Relaxed structures from a DFT study of these cases:
- a single Ag adatom on monolayer WSe2
- a 2-atom Ag cluster on monolayer WSe2
- a 3-atom Ag cluster on monolayer WSe2
- a 4-atom Ag cluster on monolayer WSe2
- a 5-atom Ag cluster on monolayer WSe2
- a 6-atom Ag cluster on monolayer WSe2

They can include metastable forms and reference structures, such as a clean host or a free molecule. Learned potentials proposed many of the starting structures, and made any amorphous part.

A slab (Ag4Se32W16), relaxed in rev-vdW-DF2:
52
Lattice="13.2181 0 0 6.609 11.4472 0 0 0 21.8338" pbc="T T F"
Se 1.653 0.956 1.987
Se 4.956 0.955 1.983
Se 8.257 0.955 1.987
Se 11.563 0.959 1.979
Se 3.305 3.818 1.99
Se 6.607 3.819 1.995
Se 9.912 3.818 1.99
Se 13.215 3.812 1.984
Se 4.956 6.679 1.997
Se 8.258 6.68 1.995
Se 11.567 6.674 1.984
Se 14.873 6.675 1.988
Se 6.608 9.54 2.014
Se 9.919 9.532 1.969
Se 13.222 9.538 1.983
Se 16.525 9.536 1.989
W 9.912 0.003 3.662
W 13.209 0.022 3.673
W 4.952 2.86 3.671
W 8.261 2.861 3.671
W 11.565 2.86 3.671
W 14.868 2.869 3.668
W 3.304 5.723 3.675
W 6.606 5.726 3.679
W 9.916 5.726 3.671
W 13.22 5.72 3.665
W 8.287 8.589 3.671
W 11.569 8.584 3.66
W 14.871 8.582 3.668
W 18.16 8.578 3.683
W 9.919 11.43 3.656
W 13.214 11.445 3.667
Se 1.662 0.963 5.35
Se 8.257 0.951 5.35
Se 11.572 6.677 5.349
Se 6.613 9.545 5.348
Se 9.935 9.542 5.349
Se 13.219 9.537 5.348
Se 4.948 0.945 5.352
Se 11.559 0.965 5.352
Se 3.303 3.813 5.357
Se 6.607 3.81 5.354
Se 9.913 3.817 5.355
Se 13.217 3.811 5.36
Se 4.952 6.67 5.363
Se 8.267 6.679 5.355
Se 14.867 6.676 5.353
Se 16.512 9.544 5.356
Ag 7.218 10.523 7.712
Ag 12.754 1.6 7.97
Ag 9.937 10.372 8.111
Ag 1.789 0.816 9.297

A slab (Ag5Se32W16, net moment 1 μB), relaxed in r2SCAN+rVV10:
53
Lattice="13.1976 0 0 6.5988 11.4295 0 0 0 21.8" pbc="T T F"
Se 1.641 0.953 1.993
Se 4.95 0.951 1.993
Se 8.251 0.956 1.998
Se 11.543 0.955 2.003
Se 3.296 3.817 2.011
Se 6.601 3.81 2.008
Se 9.898 3.806 1.999
Se 13.195 3.808 2.002
Se 4.941 6.666 2.01
Se 8.252 6.667 1.993
Se 11.556 6.664 1.998
Se 14.858 6.663 2.014
Se 6.595 9.531 1.995
Se 9.899 9.524 1.983
Se 13.206 9.52 1.999
Se 16.498 9.53 2.006
W 8.249 8.58 3.648
W 9.89 11.423 3.648
W 9.892 0.005 3.67
W 13.191 0.003 3.665
W 4.943 2.853 3.664
W 8.254 2.851 3.67
W 11.544 2.857 3.667
W 14.839 2.851 3.664
W 3.306 5.71 3.684
W 6.599 5.723 3.664
W 9.902 5.709 3.656
W 13.199 5.708 3.669
W 11.545 8.574 3.657
W 14.852 8.575 3.671
W 18.147 8.578 3.664
W 13.204 11.427 3.656
Se 1.649 0.946 5.326
Se 4.948 0.937 5.306
Se 8.238 0.954 5.344
Se 11.545 0.955 5.333
Se 3.296 3.796 5.338
Se 6.604 3.808 5.338
Se 9.894 3.816 5.34
Se 13.194 3.807 5.334
Se 4.96 6.676 5.339
Se 8.262 6.675 5.308
Se 11.547 6.67 5.326
Se 14.842 6.67 5.339
Se 6.604 9.528 5.326
Se 9.898 9.525 5.32
Se 13.194 9.525 5.328
Se 16.498 9.529 5.336
Ag 5.931 1.443 7.869
Ag 4.265 3.553 7.86
Ag 8.299 5.607 7.885
Ag 5.635 5.959 7.865
Ag 6.732 3.738 8.959

A slab (Ag5Se32W16, net moment 1 μB), relaxed in r2SCAN+rVV10:
53
Lattice="13.1976 0 0 6.5988 11.4295 0 0 0 21.8" pbc="T T F"
Se 4.948 0.948 1.986
Se 1.642 0.959 1.992
Se 8.253 0.953 2.007
Se 11.544 0.955 2.005
Se 3.296 3.813 2.001
Se 6.604 3.807 2.002
Se 9.901 3.806 2.008
Se 13.2 3.811 2.009
Se 4.944 6.67 1.999
Se 8.252 6.671 1.986
Se 11.557 6.663 2.004
Se 14.849 6.668 2.015
Se 6.589 9.528 1.993
Se 9.902 9.522 1.982
Se 13.207 9.52 2.005
Se 16.497 9.523 2.011
W 8.246 8.583 3.645
W 9.888 11.425 3.644
W 6.594 0.004 3.658
W 4.94 2.846 3.654
W 1.652 2.855 3.669
W 8.252 2.853 3.673
W 11.552 2.855 3.671
W 3.306 5.712 3.672
W 6.602 5.728 3.652
W 9.892 5.716 3.657
W 13.2 5.711 3.677
W 4.953 8.568 3.67
W 11.543 8.574 3.661
W 14.852 8.571 3.679
W 16.5 11.427 3.672
W 19.794 11.428 3.661
Se 1.652 0.947 5.325
Se 4.927 0.947 5.311
Se 11.555 0.948 5.336
Se 8.242 0.951 5.337
Se 3.309 3.799 5.339
Se 6.586 3.819 5.326
Se 9.897 3.815 5.337
Se 13.205 3.806 5.338
Se 4.965 6.664 5.34
Se 8.242 6.689 5.31
Se 11.542 6.671 5.329
Se 14.853 6.663 5.34
Se 6.604 9.525 5.327
Se 9.894 9.528 5.317
Se 13.191 9.528 5.329
Se 16.504 9.522 5.34
Ag 7.394 1.753 7.811
Ag 8.773 4.163 7.798
Ag 4.731 2.068 7.904
Ag 7.171 6.312 7.919
Ag 6.298 3.987 8.886

A slab (Ag5Se32W16, net moment 1 μB), relaxed in r2SCAN+rVV10:
53
Lattice="13.1976 0 0 6.5988 11.4295 0 0 0 21.8" pbc="T T F"
Se 1.646 0.951 1.99
Se 4.955 0.96 1.996
Se 8.249 0.953 2.003
Se 11.545 0.951 2.003
Se 3.308 3.811 1.997
Se 6.6 3.81 2.001
Se 9.892 3.805 2
Se 13.197 3.813 2.009
Se 4.949 6.667 2.002
Se 8.242 6.666 2
Se 11.558 6.673 1.989
Se 14.845 6.663 2
Se 6.597 9.522 2.003
Se 9.9 9.521 2.009
Se 13.193 9.525 2
Se 16.498 9.525 2
W 0.002 0.001 3.667
W 3.299 0.018 3.654
W 6.595 0.003 3.664
W 1.665 2.848 3.656
W 4.952 2.859 3.667
W 8.241 2.856 3.669
W 11.538 2.854 3.665
W 3.299 5.71 3.664
W 6.593 5.709 3.667
W 9.905 5.719 3.651
W 13.192 5.727 3.669
W 8.24 8.565 3.666
W 11.556 8.561 3.669
W 14.846 8.571 3.66
W 18.142 8.57 3.668
W 16.493 11.426 3.668
Se 11.546 0.949 5.33
Se 1.652 0.953 5.33
Se 4.949 0.954 5.331
Se 8.247 0.95 5.332
Se 3.301 3.809 5.331
Se 6.598 3.81 5.334
Se 9.895 3.816 5.329
Se 13.21 3.8 5.314
Se 4.947 6.666 5.332
Se 8.252 6.66 5.329
Se 11.55 6.669 5.333
Se 14.853 6.671 5.337
Se 6.595 9.525 5.33
Se 9.897 9.542 5.314
Se 13.204 9.527 5.337
Se 16.493 9.522 5.331
Ag 13.547 4.723 7.806
Ag 10.865 9.371 7.807
Ag 12.194 7.04 7.861
Ag 13.272 6.063 10.103
Ag 11.888 8.461 10.104

A slab (Ag5Se32W16, net moment 1 μB), relaxed in r2SCAN+rVV10:
53
Lattice="13.1976 0 0 6.5988 11.4295 0 0 0 21.8" pbc="T T F"
Se 4.939 0.946 2.014
Se 8.241 0.948 1.999
Se 11.547 0.95 1.989
Se 1.657 0.951 2.004
Se 3.301 3.813 2.003
Se 6.592 3.807 2.001
Se 9.895 3.809 1.982
Se 13.204 3.813 1.989
Se 4.949 6.671 1.999
Se 8.245 6.67 1.992
Se 11.554 6.671 1.991
Se 14.854 6.67 1.999
Se 6.598 9.525 2.005
Se 9.897 9.527 2.006
Se 13.2 9.524 2.004
Se 16.5 9.52 1.998
W 11.547 2.865 3.646
W 9.904 5.71 3.645
W 13.197 0.009 3.663
W 4.944 2.858 3.672
W 8.25 2.858 3.66
W 14.846 2.865 3.663
W 3.303 5.718 3.667
W 6.594 5.716 3.661
W 13.202 5.716 3.658
W 8.252 8.569 3.668
W 11.552 8.568 3.664
W 14.852 8.572 3.667
W 18.143 8.568 3.671
W 9.89 11.421 3.681
W 13.195 11.425 3.672
W 16.493 11.425 3.658
Se 1.643 0.961 5.339
Se 4.949 0.952 5.341
Se 8.251 0.954 5.33
Se 11.536 0.963 5.307
Se 3.297 3.815 5.335
Se 6.602 3.81 5.331
Se 9.902 3.812 5.32
Se 13.193 3.815 5.325
Se 4.959 6.67 5.347
Se 8.253 6.655 5.314
Se 11.55 6.66 5.325
Se 14.848 6.667 5.332
Se 6.593 9.528 5.344
Se 9.9 9.509 5.347
Se 13.201 9.52 5.335
Se 16.5 9.529 5.342
Ag 6.963 7.204 7.779
Ag 11.582 0.095 7.919
Ag 1.069 0.213 7.882
Ag 8.835 9.146 7.867
Ag 6.384 9.52 8.97

A slab (Ag5Se32W16, net moment 1 μB), relaxed in r2SCAN+rVV10:
53
Lattice="13.1976 0 0 6.5988 11.4295 0 0 0 21.8" pbc="T T F"
Se 1.643 0.956 1.999
Se 4.943 0.956 1.99
Se 8.252 0.955 1.993
Se 11.549 0.958 2
Se 3.296 3.809 2.003
Se 6.598 3.813 2.005
Se 9.898 3.81 2.007
Se 13.193 3.806 2
Se 4.958 6.662 2.011
Se 8.245 6.666 2.005
Se 11.547 6.663 1.993
Se 14.854 6.663 1.999
Se 6.598 9.528 2.003
Se 9.892 9.528 1.99
Se 13.2 9.523 1.983
Se 16.504 9.52 1.999
W 11.549 8.581 3.647
W 13.191 11.424 3.647
W 3.295 0.003 3.658
W 13.196 0.005 3.667
W 4.944 2.853 3.663
W 8.244 2.856 3.668
W 11.551 2.856 3.674
W 14.843 2.857 3.667
W 3.302 5.711 3.671
W 6.608 5.71 3.678
W 9.897 5.72 3.668
W 13.202 5.71 3.659
W 4.954 8.572 3.671
W 8.25 8.579 3.663
W 14.846 8.573 3.659
W 16.504 11.428 3.659
Se 4.946 0.946 5.325
Se 8.247 0.938 5.309
Se 1.65 0.953 5.332
Se 11.541 0.953 5.344
Se 3.296 3.805 5.334
Se 6.593 3.799 5.341
Se 9.901 3.808 5.349
Se 13.194 3.815 5.344
Se 4.951 6.666 5.34
Se 8.255 6.678 5.341
Se 11.56 6.676 5.309
Se 14.847 6.669 5.33
Se 6.601 9.53 5.334
Se 9.903 9.53 5.326
Se 13.195 9.526 5.321
Se 16.495 9.524 5.33
Ag 9.131 1.497 7.848
Ag 7.486 3.622 7.927
Ag 11.514 5.644 7.855
Ag 8.85 5.997 7.931
Ag 9.992 3.758 8.957

A slab (Ag5Se32W16, net moment 1 μB), relaxed in r2SCAN+rVV10:
53
Lattice="13.1976 0 0 6.5988 11.4295 0 0 0 21.8" pbc="T T F"
Se 1.651 0.952 2.005
Se 4.949 0.951 1.998
Se 8.246 0.952 2
Se 11.55 0.956 1.997
Se 3.296 3.807 2.001
Se 6.598 3.807 1.989
Se 9.899 3.808 2.003
Se 13.193 3.808 2.01
Se 4.949 6.661 1.985
Se 8.254 6.67 1.992
Se 11.546 6.668 2.006
Se 14.841 6.669 2.005
Se 6.606 9.529 1.99
Se 9.901 9.529 2.002
Se 13.195 9.526 2.006
Se 16.496 9.517 1.988
W 6.601 5.719 3.65
W 4.962 8.565 3.645
W 3.302 0.002 3.669
W 6.591 0.002 3.67
W 1.649 2.856 3.671
W 4.952 2.854 3.659
W 8.243 2.865 3.663
W 11.543 2.852 3.673
W 3.302 5.717 3.662
W 9.893 5.717 3.666
W 13.193 5.714 3.673
W 8.248 8.574 3.66
W 11.542 8.572 3.669
W 14.848 8.577 3.666
W 16.507 11.42 3.653
W 19.794 11.427 3.666
Se 11.542 0.942 5.339
Se 1.646 0.951 5.334
Se 4.957 0.964 5.348
Se 8.259 0.952 5.332
Se 3.303 3.812 5.329
Se 6.596 3.818 5.325
Se 9.886 3.814 5.339
Se 13.197 3.807 5.338
Se 4.955 6.668 5.321
Se 8.243 6.67 5.329
Se 11.542 6.666 5.336
Se 14.851 6.668 5.333
Se 6.599 9.52 5.326
Se 9.892 9.525 5.335
Se 13.191 9.529 5.341
Se 16.521 9.517 5.31
Ag 6.447 1.791 7.759
Ag 8.607 3.401 7.84
Ag 16.376 10.19 7.943
Ag 13.718 10.533 7.866
Ag 8.736 0.98 8.976

A slab (Ag5Se32W16, net moment 1 μB), relaxed in r2SCAN+rVV10:
53
Lattice="13.1976 0 0 6.5988 11.4295 0 0 0 21.8" pbc="T T F"
Se 4.952 0.95 2.009
Se 1.659 0.956 1.998
Se 8.245 0.953 1.998
Se 11.546 0.951 1.996
Se 3.293 3.806 2.017
Se 6.593 3.806 2.004
Se 9.89 3.812 1.976
Se 13.205 3.816 1.998
Se 4.942 6.665 2.005
Se 8.246 6.666 1.988
Se 11.553 6.671 1.994
Se 14.846 6.671 2.009
Se 6.597 9.517 1.976
Se 9.904 9.528 1.995
Se 13.204 9.528 2.007
Se 16.496 9.521 1.999
W 11.539 2.879 3.644
W 9.898 5.715 3.647
W 8.248 8.572 3.648
W 6.614 11.411 3.645
W 6.602 0.002 3.673
W 14.833 2.848 3.675
W 4.949 2.851 3.676
W 8.257 2.858 3.661
W 6.601 5.716 3.663
W 13.194 5.72 3.669
W 16.492 5.717 3.676
W 4.954 8.579 3.661
W 11.55 8.573 3.663
W 14.85 8.574 3.674
W 9.901 11.425 3.669
W 16.486 11.423 3.661
Se 1.64 0.933 5.338
Se 4.95 0.949 5.341
Se 8.265 0.962 5.347
Se 11.549 0.953 5.318
Se 3.295 3.807 5.338
Se 6.605 3.812 5.332
Se 9.899 3.813 5.322
Se 13.176 3.81 5.338
Se 4.954 6.671 5.332
Se 8.253 6.67 5.32
Se 11.539 6.67 5.328
Se 14.844 6.669 5.34
Se 6.603 9.525 5.323
Se 9.896 9.516 5.328
Se 13.195 9.523 5.337
Se 16.514 9.535 5.348
Ag 9.816 1.77 7.676
Ag 17.973 10.518 7.669
Ag 0.492 0.526 7.812
Ag 12.243 3.018 7.789
Ag 11.656 1.036 9.502

A slab (Ag5Se32W16, net moment 1 μB), relaxed in PBEsol:
53
Lattice="13.0828 0 0 6.5414 11.33 0 0 0 21.6103" pbc="T T F"
Se 4.901 0.948 1.95
Se 9.806 9.444 1.95
Se 13.084 9.441 1.942
Se 1.628 0.948 1.957
Se 8.181 0.949 1.954
Se 11.448 0.952 1.959
Se 3.268 3.775 1.962
Se 6.543 3.78 1.969
Se 9.811 3.777 1.973
Se 13.076 3.772 1.959
Se 4.918 6.602 1.97
Se 8.174 6.607 1.969
Se 11.445 6.604 1.954
Se 14.725 6.604 1.955
Se 6.542 9.445 1.962
Se 16.361 9.438 1.955
W 3.266 0.003 3.624
W 13.079 0.005 3.634
W 4.901 2.827 3.632
W 8.172 2.829 3.64
W 11.449 2.831 3.645
W 14.712 2.833 3.634
W 3.273 5.661 3.636
W 6.551 5.66 3.65
W 9.812 5.671 3.64
W 13.088 5.66 3.625
W 4.91 8.497 3.636
W 8.178 8.505 3.632
W 11.448 8.505 3.615
W 14.717 8.498 3.623
W 13.077 11.325 3.615
W 16.36 11.328 3.625
Se 1.635 0.945 5.306
Se 4.902 0.936 5.3
Se 8.178 0.928 5.288
Se 11.438 0.944 5.321
Se 3.266 3.773 5.308
Se 6.535 3.764 5.321
Se 9.815 3.775 5.335
Se 13.078 3.785 5.321
Se 4.905 6.61 5.314
Se 8.184 6.621 5.321
Se 11.463 6.616 5.288
Se 14.718 6.612 5.302
Se 6.542 9.448 5.308
Se 9.817 9.45 5.3
Se 13.081 9.443 5.294
Se 16.351 9.44 5.302
Ag 9.117 1.516 7.746
Ag 11.421 5.515 7.748
Ag 7.42 3.584 7.836
Ag 8.78 5.945 7.836
Ag 9.865 3.748 8.964

A slab (Ag5Se32W16, net moment 1 μB), relaxed in rev-vdW-DF2:
53
Lattice="13.2181 0 0 6.609 11.4472 0 0 0 21.8338" pbc="T T F"
Se 1.647 0.957 1.986
Se 4.952 0.957 1.98
Se 8.265 0.957 1.985
Se 11.566 0.959 1.989
Se 3.302 3.816 1.99
Se 6.61 3.818 1.996
Se 9.913 3.816 1.999
Se 13.214 3.813 1.989
Se 4.965 6.673 1.998
Se 8.26 6.676 1.996
Se 11.565 6.673 1.985
Se 14.876 6.674 1.989
Se 6.608 9.542 1.99
Se 9.909 9.542 1.98
Se 13.22 9.538 1.975
Se 16.529 9.536 1.989
W 3.3 0.003 3.663
W 13.216 0.004 3.671
W 4.95 2.857 3.668
W 8.258 2.86 3.678
W 11.569 2.86 3.679
W 14.866 2.861 3.671
W 3.307 5.72 3.675
W 6.615 5.72 3.683
W 9.914 5.728 3.677
W 13.223 5.719 3.666
W 4.961 8.585 3.675
W 8.262 8.593 3.668
W 11.566 8.592 3.654
W 14.869 8.586 3.666
W 13.212 11.443 3.654
W 16.529 11.446 3.666
Se 4.953 0.947 5.347
Se 8.26 0.939 5.335
Se 11.579 6.686 5.335
Se 9.917 9.546 5.347
Se 13.215 9.541 5.344
Se 1.652 0.954 5.352
Se 11.563 0.954 5.363
Se 3.3 3.811 5.355
Se 6.601 3.807 5.36
Se 9.917 3.814 5.371
Se 13.217 3.818 5.363
Se 4.957 6.677 5.361
Se 8.265 6.689 5.36
Se 14.871 6.679 5.352
Se 6.611 9.545 5.355
Se 16.521 9.538 5.352
Ag 9.009 1.465 8
Ag 7.411 3.66 8.014
Ag 11.493 5.785 8.002
Ag 8.793 6.062 8.015
Ag 9.98 3.781 8.96

A slab (Ag5Se32W16, net moment 1 μB), relaxed in PBEsol:
53
Lattice="13.0828 0 0 6.5414 11.33 0 0 0 21.6103" pbc="T T F"
Se 6.54 3.773 1.947
Se 4.906 6.604 1.944
Se 6.548 9.447 1.948
Se 1.638 0.943 1.965
Se 4.907 0.941 1.959
Se 8.174 0.942 1.96
Se 11.449 0.949 1.958
Se 3.267 3.774 1.959
Se 9.814 3.775 1.964
Se 13.076 3.774 1.971
Se 8.183 6.611 1.95
Se 11.446 6.611 1.966
Se 14.711 6.612 1.966
Se 9.816 9.447 1.962
Se 13.082 9.443 1.968
Se 16.351 9.434 1.95
W 3.272 0.003 3.638
W 6.535 0.002 3.64
W 1.635 2.83 3.638
W 4.909 2.831 3.625
W 8.171 2.84 3.629
W 11.442 2.827 3.644
W 3.274 5.667 3.628
W 6.544 5.668 3.615
W 9.806 5.668 3.634
W 13.078 5.664 3.641
W 4.918 8.491 3.613
W 8.176 8.499 3.625
W 11.441 8.498 3.638
W 14.72 8.502 3.638
W 6.539 11.328 3.633
W 16.363 11.32 3.623
Se 1.631 0.942 5.31
Se 8.187 0.945 5.31
Se 11.443 0.932 5.316
Se 4.917 0.96 5.326
Se 3.275 3.779 5.303
Se 6.54 3.784 5.303
Se 9.795 3.782 5.317
Se 13.083 3.774 5.314
Se 4.913 6.609 5.294
Se 8.169 6.613 5.303
Se 11.441 6.608 5.312
Se 14.722 6.607 5.309
Se 6.542 9.437 5.3
Se 9.803 9.441 5.31
Se 13.076 9.447 5.319
Se 16.38 9.435 5.29
Ag 6.354 1.753 7.66
Ag 8.519 3.336 7.732
Ag 13.589 10.423 7.777
Ag 16.242 10.152 7.86
Ag 8.593 0.966 8.957

A slab (Ag5Se32W16, net moment 1 μB), relaxed in rev-vdW-DF2:
53
Lattice="13.2181 0 0 6.609 11.4472 0 0 0 21.8338" pbc="T T F"
Se 1.654 0.954 1.994
Se 4.956 0.952 1.986
Se 8.26 0.952 1.991
Se 11.565 0.959 1.988
Se 3.301 3.814 1.99
Se 6.609 3.813 1.977
Se 9.915 3.815 1.993
Se 13.215 3.814 1.998
Se 4.956 6.672 1.976
Se 8.268 6.677 1.983
Se 11.563 6.677 1.995
Se 14.866 6.68 1.995
Se 6.615 9.543 1.979
Se 9.917 9.544 1.991
Se 13.216 9.539 1.994
Se 16.521 9.535 1.979
W 3.306 0.003 3.674
W 6.601 0.002 3.674
W 13.216 -0.001 3.669
W 1.652 2.86 3.676
W 4.961 2.859 3.663
W 8.257 2.868 3.669
W 11.562 2.859 3.679
W 3.308 5.726 3.668
W 6.611 5.726 3.656
W 9.909 5.723 3.674
W 13.214 5.724 3.677
W 4.967 8.579 3.652
W 8.261 8.586 3.664
W 11.56 8.585 3.674
W 14.872 8.59 3.672
W 16.531 11.439 3.665
Se 6.608 3.822 5.347
Se 4.963 6.678 5.344
Se 6.609 9.536 5.347
Se 16.545 9.532 5.334
Se 11.563 0.946 5.36
Se 1.648 0.952 5.356
Se 4.965 0.967 5.367
Se 8.265 0.953 5.356
Se 3.31 3.817 5.35
Se 9.899 3.816 5.364
Se 13.218 3.815 5.36
Se 8.255 6.681 5.351
Se 11.562 6.676 5.359
Se 14.873 6.678 5.355
Se 9.907 9.539 5.355
Se 13.212 9.546 5.361
Ag 6.462 1.749 7.846
Ag 8.582 3.46 7.979
Ag 13.752 10.477 7.965
Ag 16.431 10.06 8.074
Ag 8.835 0.951 8.962

A slab (Ag6Se32W16), relaxed in r2SCAN+rVV10:
54
Lattice="13.1976 0 0 6.5988 11.4295 0 0 0 21.8" pbc="T T F"
Se 1.645 0.954 2
Se 4.945 0.952 1.99
Se 8.25 0.952 1.987
Se 11.555 0.954 1.997
Se 3.296 3.815 2
Se 6.598 3.815 1.996
Se 9.904 3.815 1.996
Se 13.2 3.812 1.998
Se 4.951 6.669 2.004
Se 8.247 6.67 2.007
Se 11.547 6.663 2.002
Se 14.85 6.662 2.001
Se 6.601 9.521 2.009
Se 9.89 9.519 2.007
Se 13.195 9.521 1.992
Se 16.502 9.52 1.999
W 0 0.001 3.67
W 3.298 0.008 3.66
W 6.599 0 3.656
W 9.899 0.009 3.653
W 4.942 2.853 3.655
W 8.257 2.853 3.651
W 11.553 2.86 3.662
W 14.845 2.861 3.666
W 3.302 5.716 3.672
W 6.598 5.718 3.668
W 9.898 5.715 3.67
W 13.199 5.711 3.666
W 4.952 8.569 3.671
W 8.242 8.567 3.679
W 11.553 8.567 3.662
W 14.84 8.568 3.658
Se 1.651 0.956 5.334
Se 4.952 0.952 5.326
Se 8.248 0.953 5.323
Se 11.545 0.956 5.331
Se 3.301 3.809 5.335
Se 6.599 3.796 5.304
Se 9.899 3.806 5.331
Se 13.198 3.81 5.334
Se 11.551 6.666 5.335
Se 14.847 6.668 5.336
Se 9.908 9.53 5.319
Se 13.198 9.527 5.328
Se 16.486 9.532 5.308
Se 4.947 6.664 5.352
Se 8.25 6.657 5.351
Se 6.593 9.531 5.35
Ag 6.386 4.556 7.894
Ag 17.061 8.901 7.882
Ag 9.149 9.005 7.903
Ag 6.502 9.083 8.292
Ag 7.865 6.72 8.409
Ag 5.156 6.75 8.765

A slab (Ag6Se32W16), relaxed in r2SCAN+rVV10:
54
Lattice="13.1976 0 0 6.5988 11.4295 0 0 0 21.8" pbc="T T F"
Se 1.644 0.953 1.999
Se 4.947 0.954 1.989
Se 8.251 0.954 1.989
Se 11.554 0.953 1.999
Se 3.296 3.814 1.999
Se 6.599 3.818 2.001
Se 9.902 3.814 1.999
Se 13.197 3.81 1.998
Se 4.952 6.669 2.008
Se 8.245 6.669 2.008
Se 11.545 6.662 1.999
Se 14.849 6.662 1.999
Se 6.599 9.521 2.008
Se 9.891 9.521 2.001
Se 13.198 9.522 1.989
Se 16.504 9.52 2.002
W 3.299 0.009 3.656
W 6.599 0 3.656
W 9.899 0.009 3.657
W 4.941 2.854 3.656
W 8.257 2.854 3.656
W 11.551 2.859 3.664
W 14.845 2.859 3.664
W 3.3 5.715 3.67
W 6.599 5.721 3.675
W 9.897 5.715 3.671
W 13.197 5.712 3.664
W 4.955 8.569 3.675
W 8.243 8.569 3.674
W 11.556 8.567 3.656
W 14.84 8.567 3.656
W 6.599 11.428 3.671
Se 1.652 0.955 5.333
Se 4.95 0.952 5.325
Se 8.247 0.952 5.325
Se 11.547 0.955 5.333
Se 3.298 3.807 5.333
Se 6.599 3.796 5.31
Se 9.899 3.808 5.334
Se 13.198 3.81 5.333
Se 11.551 6.668 5.333
Se 14.844 6.667 5.333
Se 9.91 9.531 5.309
Se 13.198 9.526 5.325
Se 16.485 9.531 5.31
Se 4.943 6.664 5.353
Se 8.254 6.665 5.354
Se 6.6 9.531 5.354
Ag 6.629 4.618 7.909
Ag 9.229 9.119 7.915
Ag 17.222 9.158 7.908
Ag 5.252 6.845 8.429
Ag 7.981 6.837 8.506
Ag 6.625 9.205 8.494

A slab (Ag6Se32W16), relaxed in r2SCAN+rVV10:
54
Lattice="13.1976 0 0 6.5988 11.4295 0 0 0 21.8" pbc="T T F"
Se 4.947 0.948 1.996
Se 1.649 0.955 2.001
Se 8.25 0.952 1.987
Se 11.548 0.954 1.991
Se 3.301 3.808 2.01
Se 6.601 3.815 1.997
Se 9.902 3.813 1.994
Se 13.203 3.811 1.998
Se 4.946 6.665 2.003
Se 8.243 6.668 2.008
Se 11.547 6.668 2.003
Se 14.85 6.661 1.997
Se 6.599 9.524 1.999
Se 9.895 9.529 2.007
Se 13.197 9.519 1.994
Se 16.496 9.523 1.991
W 3.295 0.006 3.669
W 9.898 0.001 3.655
W 13.19 0.001 3.659
W 4.962 2.85 3.662
W 8.257 2.854 3.654
W 11.549 2.856 3.657
W 14.842 2.856 3.672
W 6.591 5.716 3.671
W 9.898 5.713 3.668
W 13.2 5.715 3.664
W 16.495 5.719 3.673
W 8.244 8.575 3.671
W 11.55 8.573 3.667
W 14.849 8.571 3.657
W 18.142 8.577 3.66
W 13.206 11.424 3.654
Se 4.962 0.946 5.321
Se 8.253 0.95 5.324
Se 1.634 0.956 5.337
Se 11.542 0.952 5.327
Se 6.61 3.804 5.321
Se 9.901 3.805 5.328
Se 13.198 3.815 5.336
Se 4.936 6.679 5.34
Se 8.248 6.667 5.337
Se 11.548 6.668 5.333
Se 14.845 6.667 5.337
Se 6.592 9.528 5.331
Se 9.898 9.526 5.336
Se 13.203 9.524 5.327
Se 16.494 9.53 5.327
Se 3.308 3.803 5.353
Ag 14.709 4.725 7.769
Ag 1.848 1.978 7.931
Ag 5.851 3.943 7.945
Ag 3.994 5.957 7.922
Ag 4.549 1.531 7.955
Ag 3.507 3.654 9.231

A slab (Ag6Se32W16), relaxed in r2SCAN+rVV10:
54
Lattice="13.1976 0 0 6.5988 11.4295 0 0 0 21.8" pbc="T T F"
Se 1.654 0.955 1.989
Se 4.952 0.954 1.996
Se 8.248 0.952 2.003
Se 11.542 0.952 1.992
Se 3.302 3.808 1.991
Se 6.602 3.811 2
Se 9.896 3.815 1.996
Se 13.201 3.81 1.989
Se 4.949 6.666 2
Se 8.246 6.67 2.01
Se 11.543 6.665 2.001
Se 14.846 6.668 1.996
Se 6.596 9.526 1.997
Se 9.902 9.523 2
Se 13.196 9.522 2.007
Se 16.497 9.521 2.004
W 3.301 0.007 3.658
W 6.596 0.001 3.669
W 9.9 0.001 3.666
W 13.198 0.011 3.653
W 1.651 2.857 3.657
W 4.947 2.856 3.66
W 8.255 2.86 3.665
W 11.552 2.86 3.652
W 6.592 5.711 3.671
W 9.899 5.711 3.674
W 13.198 5.709 3.658
W 16.491 5.708 3.659
W 4.952 8.569 3.665
W 8.247 8.585 3.667
W 11.547 8.563 3.669
W 14.847 8.567 3.67
Se 1.649 0.958 5.327
Se 4.947 0.955 5.332
Se 8.251 0.952 5.334
Se 11.549 0.958 5.325
Se 3.296 3.806 5.329
Se 6.605 3.806 5.333
Se 9.908 3.807 5.336
Se 13.199 3.806 5.327
Se 4.94 6.658 5.33
Se 11.551 6.652 5.341
Se 14.845 6.66 5.33
Se 6.598 9.542 5.323
Se 9.902 9.53 5.326
Se 13.198 9.523 5.337
Se 16.498 9.524 5.335
Se 8.243 6.675 5.355
Ag 7.753 4.577 7.804
Ag 10.229 5.836 7.888
Ag 9.71 8.547 7.89
Ag 5.76 6.486 7.955
Ag 6.988 8.94 7.964
Ag 8.109 6.842 9.215
